Relaxed surfaces of Zn7Hf3Sr2 (R-3m)

Miller indices refer to the conventional cell with roughly a = 4.3 Å, c = 101.3 Å. A slab's termination, or an adsorbate's site, needn't be the most stable one. Unless it was free, the lattice is the bulk crystal's, which may come from another functional.

A (1 1 -2 12) slab (30 Hf, 20 Sr and 70 Zn atoms, net moment 6.1 μB), relaxed in r2SCAN+rVV10 with the first 64 atoms held:
120
Lattice="7.4166 0 0 2.4722 34.7178 0 0 0 29.3316" pbc="T T F"
Zn 4.944 34.354 12.037
Zn 7.417 34.467 12.066
Sr 6.181 8.778 12.154
Hf 6.181 26.336 12.205
Hf 7.417 1.24 12.445
Zn 4.944 18.459 12.409
Zn 7.417 18.468 12.412
Zn 8.653 27.731 12.56
Zn 3.708 27.973 12.622
Hf 2.472 19.747 12.737
Zn 2.472 2.518 12.77
Zn 4.944 2.528 12.773
Sr 3.708 12.208 13.028
Hf 6.181 29.368 12.977
Zn 4.944 21.237 13.116
Zn 7.417 21.35 13.145
Sr 7.417 4.726 13.332
Zn 3.708 30.778 13.336
Zn 8.653 30.969 13.384
Hf 2.472 22.797 13.513
Hf 6.181 32.379 13.743
Sr 6.181 15.732 13.925
Zn 7.417 24.207 13.872
Zn 4.944 24.398 13.921
Zn 8.653 33.826 14.112
Zn 3.708 33.939 14.14
Sr 2.472 8.25 14.229
Hf 2.472 25.808 14.28
Hf 3.708 0.711 14.52
Zn 3.708 17.94 14.486
Zn 8.653 17.93 14.484
Zn 4.944 27.203 14.635
Zn 7.417 27.445 14.697
Zn 1.236 2 14.848
Zn 6.181 1.99 14.845
Hf 6.181 19.219 14.812
Sr 7.417 11.68 15.102
Hf 2.472 28.84 15.052
Zn 8.653 20.709 15.191
Zn 3.708 20.822 15.22
Sr 3.708 4.198 15.407
Zn 7.417 30.25 15.411
Zn 4.944 30.441 15.459
Hf 6.181 22.269 15.588
Hf 2.472 31.851 15.818
Zn 3.708 23.679 15.947
Sr 2.472 15.204 15.999
Zn 8.653 23.87 15.996
Zn 4.944 33.298 16.186
Zn 7.417 33.411 16.215
Sr 6.181 7.722 16.304
Hf 6.181 25.28 16.355
Hf 7.417 0.183 16.594
Zn 4.944 17.402 16.559
Zn 7.417 17.412 16.561
Zn 8.653 26.675 16.71
Zn 3.708 26.917 16.771
Zn 2.472 1.462 16.92
Zn 4.944 1.472 16.922
Hf 2.472 18.691 16.887
Hf 6.181 28.312 17.126
Sr 3.708 11.152 17.177
Zn 4.944 20.181 17.266
Zn 7.417 20.294 17.295
Sr 2.465 18.189 7.239
Zn 4.943 20.06 8.128
Zn 7.432 20.07 8.139
Hf 2.486 21.146 8.726
Zn 4.912 22.631 8.923
Zn 7.457 22.613 8.919
Sr 6.21 17.152 9.506
Hf 2.464 23.967 9.504
Zn 4.92 25.424 9.694
Zn 7.461 25.456 9.7
Hf 2.503 26.88 10.238
Zn 3.721 19.162 10.281
Zn 8.657 19.164 10.277
Zn 4.911 28.415 10.446
Zn 7.457 28.412 10.453
Hf 6.184 20.422 10.663
Sr 7.358 12.881 10.99
Hf 2.453 29.879 10.986
Zn 3.734 21.944 11.119
Zn 8.649 21.874 11.104
Zn 7.448 31.408 11.223
Zn 4.898 31.473 11.243
Hf 6.205 23.405 11.406
Sr 2.493 16.339 11.691
Hf 2.472 32.908 11.764
Zn 3.725 24.816 11.867
Zn 8.65 24.941 11.898
Zn 3.712 29.709 17.434
Zn 8.637 29.836 17.467
Sr 7.418 3.579 17.613
Hf 2.473 21.74 17.567
Hf 6.153 31.247 17.923
Zn 4.912 23.244 18.11
Zn 7.463 23.173 18.089
Zn 8.629 32.712 18.218
Zn 3.71 32.787 18.233
Hf 2.489 24.77 18.347
Sr 2.661 7.193 18.419
Hf 6.172 34.235 18.669
Zn 4.903 26.233 18.878
Zn 7.449 26.235 18.887
Zn 6.159 0.765 19.045
Zn 1.225 0.778 19.054
Hf 2.442 27.77 19.092
Sr 7.397 10.341 19.155
Zn 4.907 29.187 19.628
Zn 7.447 29.24 19.64
Sr 3.667 2.852 19.843
Hf 2.495 30.691 19.828
Zn 7.455 32.01 20.404
Zn 4.912 32.076 20.413
Sr 6.484 6.315 20.494
Hf 2.453 33.514 20.625
Zn 4.899 34.639 21.187
Zn 7.393 34.566 21.201
Sr 7.33 1.903 21.992

A (01-15) slab (18 Hf, 12 Sr and 42 Zn atoms, net moment 0.3 μB), relaxed in r2SCAN+rVV10:
72
Lattice="4.282 0 0 2.141 34.2079 0 0 0 28.4282" pbc="T T F"
Zn 4.282 24.735 7.635
Zn 4.282 27.322 8.211
Sr 2.141 22.178 8.445
Zn 4.282 30.103 8.707
Hf 2.141 25.567 9.147
Zn 4.282 33.068 9.197
Zn 2.141 1.856 9.744
Hf 2.141 28.471 9.724
Zn 2.141 4.649 10.232
Zn 4.282 24 10.192
Hf 2.141 31.404 10.205
Sr 2.141 17.92 10.346
Zn 2.141 7.277 10.575
Hf 4.282 0.114 10.704
Zn 4.282 26.739 10.75
Sr 4.282 14.12 10.991
Hf 4.282 3.038 11.253
Zn 4.282 29.706 11.274
Zn 2.141 23.695 11.41
Hf 4.282 5.984 11.725
Zn 4.282 32.637 11.777
Zn 2.141 26.471 11.946
Sr 4.282 9.525 12.139
Zn 2.141 1.329 12.284
Sr 4.282 21.233 12.262
Zn 2.141 29.454 12.476
Zn 2.141 4.331 12.801
Hf 4.282 24.698 12.934
Zn 2.141 32.41 12.983
Zn 2.141 7.169 13.215
Hf 4.282 27.742 13.445
Zn 4.282 1.175 13.503
Zn 4.282 4.137 14.01
Sr 4.282 17.165 13.979
Zn 2.141 23.209 13.972
Hf 4.282 30.716 13.954
Sr 2.141 13.023 14.449
Zn 2.141 26.051 14.418
Zn 4.282 6.979 14.456
Hf 4.282 33.68 14.474
Zn 2.141 29.013 14.926
Hf 2.141 2.446 14.983
Zn 4.282 23.019 15.214
Zn 2.141 31.986 15.445
Hf 2.141 5.49 15.494
Zn 4.282 25.857 15.627
Zn 4.282 0.734 15.952
Zn 4.282 28.859 16.144
Sr 2.141 8.955 16.166
Sr 2.141 20.662 16.29
Zn 4.282 3.717 16.482
Hf 2.141 24.204 16.703
Zn 4.282 31.758 16.651
Zn 4.282 6.493 17.018
Zn 2.141 0.482 17.154
Hf 2.141 27.15 17.176
Sr 2.141 16.068 17.437
Zn 2.141 3.449 17.679
Hf 2.141 30.074 17.724
Zn 4.282 22.91 17.854
Sr 4.282 12.268 18.082
Zn 2.141 6.188 18.236
Zn 4.282 25.539 18.197
Hf 2.141 32.992 18.223
Hf 4.282 1.717 18.704
Zn 4.282 28.332 18.684
Zn 4.282 31.328 19.232
Hf 4.282 4.621 19.282
Zn 2.141 0.085 19.721
Sr 4.282 8.01 19.983
Zn 2.141 2.866 20.218
Zn 2.141 5.452 20.793

A (01-15) slab (30 Hf, 20 Sr and 70 Zn atoms, net moment 1.5 μB), relaxed in r2SCAN+rVV10:
120
Lattice="4.282 0 0 2.141 34.2079 0 0 0 35.7227" pbc="T T F"
Zn 4.282 24.844 7.516
Sr 2.141 22.229 8.205
Zn 4.282 27.401 8.198
Zn 4.282 30.163 8.779
Hf 2.141 25.602 9.075
Zn 4.282 33.104 9.333
Hf 2.141 28.491 9.761
Zn 2.141 1.906 9.889
Zn 4.282 23.991 10.022
Sr 2.141 17.778 10.147
Zn 2.141 4.692 10.338
Hf 2.141 31.426 10.306
Zn 2.141 7.309 10.62
Zn 4.282 26.725 10.696
Sr 4.282 14.066 10.827
Hf 4.282 0.153 10.852
Zn 2.141 23.622 11.221
Zn 4.282 29.667 11.318
Hf 4.282 3.103 11.386
Hf 4.282 6.061 11.825
Sr 4.282 21.114 11.921
Zn 2.141 26.369 11.881
Zn 4.282 32.708 11.902
Sr 4.282 9.619 12.117
Zn 2.141 1.353 12.41
Zn 2.141 29.473 12.523
Hf 4.282 24.575 12.791
Zn 2.141 4.449 12.906
Zn 2.141 32.345 13.063
Zn 2.141 7.278 13.254
Hf 4.282 27.65 13.405
Zn 4.282 1.306 13.637
Zn 2.141 23.033 13.708
Sr 4.282 16.962 13.812
Hf 4.282 30.672 14.017
Zn 4.282 4.247 14.121
Zn 2.141 25.93 14.319
Sr 2.141 13.149 14.394
Zn 4.282 7.118 14.503
Hf 4.282 33.725 14.589
Zn 4.282 22.745 14.948
Zn 2.141 28.825 14.891
Hf 2.141 2.563 15.089
Zn 4.282 25.56 15.503
Zn 2.141 32.082 15.504
Hf 2.141 5.661 15.602
Sr 2.141 20.295 15.775
Zn 4.282 0.744 16.026
Sr 2.141 9.202 16.051
Zn 4.282 28.773 16.116
Hf 2.141 23.811 16.442
Zn 4.282 3.942 16.577
Zn 4.282 31.634 16.652
Zn 4.282 6.786 17.031
Hf 2.141 26.918 17.006
Zn 2.141 0.727 17.255
Zn 4.282 22.293 17.438
Sr 2.141 16.299 17.554
Hf 2.141 29.985 17.577
Zn 2.141 3.634 17.774
Zn 4.282 25.214 17.949
Hf 2.141 33.07 18.146
Sr 4.282 12.549 18.169
Zn 2.141 6.554 18.285
Zn 4.282 28.121 18.468
Hf 4.282 1.93 18.717
Zn 2.141 22.062 18.692
Zn 2.141 24.906 19.146
Zn 4.282 31.422 19.071
Hf 4.282 5.036 19.281
Zn 2.141 0.075 19.606
Sr 4.282 19.646 19.671
Zn 2.141 28.104 19.697
Sr 4.282 8.553 19.948
Hf 4.282 23.187 20.12
Zn 2.141 3.288 20.219
Zn 2.141 30.974 20.219
Hf 4.282 26.285 20.634
Zn 4.282 0.023 20.832
Zn 2.141 6.103 20.775
Hf 4.282 29.331 21.134
Zn 2.141 21.73 21.219
Sr 4.282 15.699 21.328
Zn 4.282 2.918 21.404
Zn 2.141 24.601 21.601
Hf 4.282 32.384 21.706
Sr 2.141 11.886 21.91
Zn 4.282 5.815 22.015
Zn 2.141 27.542 22.086
Hf 2.141 1.198 22.318
Zn 4.282 21.57 22.469
Zn 2.141 30.711 22.66
Zn 4.282 24.399 22.817
Hf 2.141 4.273 22.932
Zn 2.141 33.583 23.199
Zn 4.282 27.495 23.313
Sr 2.141 19.228 23.606
Zn 4.282 2.479 23.842
Sr 2.141 7.734 23.802
Zn 4.282 30.348 23.821
Hf 2.141 22.787 23.898
Hf 2.141 25.745 24.336
Zn 4.282 33.389 24.404
Zn 4.282 5.226 24.502
Sr 2.141 14.782 24.896
Hf 2.141 28.695 24.871
Zn 2.141 2.123 25.027
Zn 4.282 21.539 25.103
Zn 4.282 24.156 25.384
Hf 2.141 31.63 25.417
Sr 4.282 11.07 25.575
Zn 2.141 4.857 25.701
Zn 4.282 26.942 25.834
Hf 4.282 0.356 25.962
Zn 4.282 29.952 26.39
Hf 4.282 3.246 26.648
Zn 4.282 32.893 26.944
Zn 2.141 1.447 27.525
Sr 4.282 6.619 27.518
Zn 2.141 4.004 28.207

A (11-29) slab (30 Hf, 20 Sr and 70 Zn atoms, net moment 5.6 μB), relaxed in r2SCAN+rVV10 with the first 48 atoms held:
120
Lattice="7.4166 0 0 -1.2361 34.2525 0 0 0 25.9906" pbc="T T F"
Zn 6.181 2.442 10.997
Zn 1.236 2.557 11.019
Hf 6.181 25.649 11.068
Sr 0 15.051 11.224
Hf 3.708 4.067 11.307
Zn 3.708 27.079 11.341
Zn 1.236 27.272 11.378
Zn 1.236 5.372 11.556
Zn 6.181 5.363 11.554
Hf 6.181 28.701 11.65
Sr 2.472 18.622 11.906
Zn 1.236 30.115 11.92
Sr 3.708 7.601 11.982
Zn 3.708 30.36 11.967
Hf 6.181 31.774 12.237
Zn 0 20.86 12.333
Zn 4.944 20.851 12.331
Zn 3.708 33.204 12.51
Zn 1.236 33.397 12.547
Hf 2.472 22.156 12.581
Sr 6.181 11.172 12.663
Hf 0 0.574 12.82
Zn 4.944 23.666 12.869
Zn 0 23.781 12.891
Zn 2.472 2.04 13.1
Zn 4.944 2.155 13.122
Hf 2.472 25.248 13.171
Sr 3.708 14.649 13.327
Hf 0 3.665 13.41
Zn 0 26.677 13.444
Zn 4.944 26.871 13.481
Zn 2.472 4.961 13.657
Zn 4.944 4.971 13.659
Hf 2.472 28.3 13.754
Sr 6.181 18.221 14.009
Zn 4.944 29.714 14.023
Sr 0 7.199 14.085
Zn 0 29.959 14.07
Hf 2.472 31.373 14.34
Zn 1.236 20.449 14.434
Zn 3.708 20.459 14.436
Zn 0 32.802 14.613
Zn 4.944 32.995 14.65
Hf 6.181 21.755 14.684
Sr 2.472 10.771 14.766
Hf 3.708 0.173 14.923
Zn 1.236 23.265 14.972
Zn 3.708 23.38 14.994
Sr 2.528 20.021 7.34
Zn 3.478 31.557 7.847
Zn 0.028 22.062 7.988
Zn 4.957 22.096 7.967
Hf 6.154 32.677 8.245
Zn 3.749 34.18 8.247
Zn 1.196 34.245 8.283
Hf 2.487 23.216 8.472
Sr 6.209 12.123 8.553
Zn 0.038 24.695 8.605
Zn 4.906 24.739 8.605
Hf 0.016 1.324 8.716
Zn 4.991 2.768 8.767
Zn 2.437 2.858 8.809
Sr 3.593 15.559 9.084
Hf 2.458 26.098 9.052
Hf -0.018 4.275 9.239
Zn 4.93 5.476 9.224
Zn 0.032 27.552 9.202
Zn 4.906 27.6 9.205
Zn 2.432 5.527 9.273
Sr -0.075 7.783 9.508
Sr 6.204 19.22 9.565
Hf 2.496 29.13 9.629
Zn 4.972 30.578 9.792
Zn 0.066 30.755 9.787
Zn 1.245 21.354 10.174
Zn 3.723 21.374 10.185
Hf 2.443 32.207 10.205
Hf 6.184 22.655 10.457
Zn 0.003 33.665 10.473
Zn 4.912 33.786 10.483
Sr 2.487 11.587 10.561
Hf 3.687 0.995 10.678
Zn 1.231 24.15 10.812
Zn 3.718 24.201 10.822
Zn 6.17 1.621 15.169
Zn 1.241 1.672 15.178
Hf 6.202 24.826 15.313
Sr -0.015 14.234 15.43
Hf 3.705 3.167 15.533
Zn 3.74 26.288 15.507
Zn 1.233 26.409 15.517
Zn 6.166 4.447 15.806
Zn 1.227 4.467 15.816
Hf 6.209 27.867 15.785
Zn 1.17 29.319 16.204
Zn 3.68 29.496 16.198
Sr 3.685 6.602 16.425
Hf 6.157 30.944 16.361
Sr 2.548 18.038 16.483
Zn 0.04 20.294 16.717
Zn 4.958 20.345 16.767
Hf 2.49 21.546 16.752
Zn 1.204 32.522 16.789
Zn 3.746 32.474 16.785
Sr 6.296 10.263 16.906
Hf -1.222 33.976 16.938
Zn 0.035 22.963 17.182
Zn 4.898 23.054 17.224
Hf 2.456 24.497 17.275
Zn 2.434 1.126 17.385
Zn 4.983 1.082 17.385
Sr 3.679 13.698 17.438
Hf -0.014 2.605 17.519
Zn 0.04 25.83 17.707
Zn 4.903 25.894 17.744
Hf 2.499 27.397 17.746
Zn 4.932 3.725 18.023
Zn 2.445 3.759 18.002
Zn 5.174 28.517 18.144
Sr -0.056 5.8 18.651
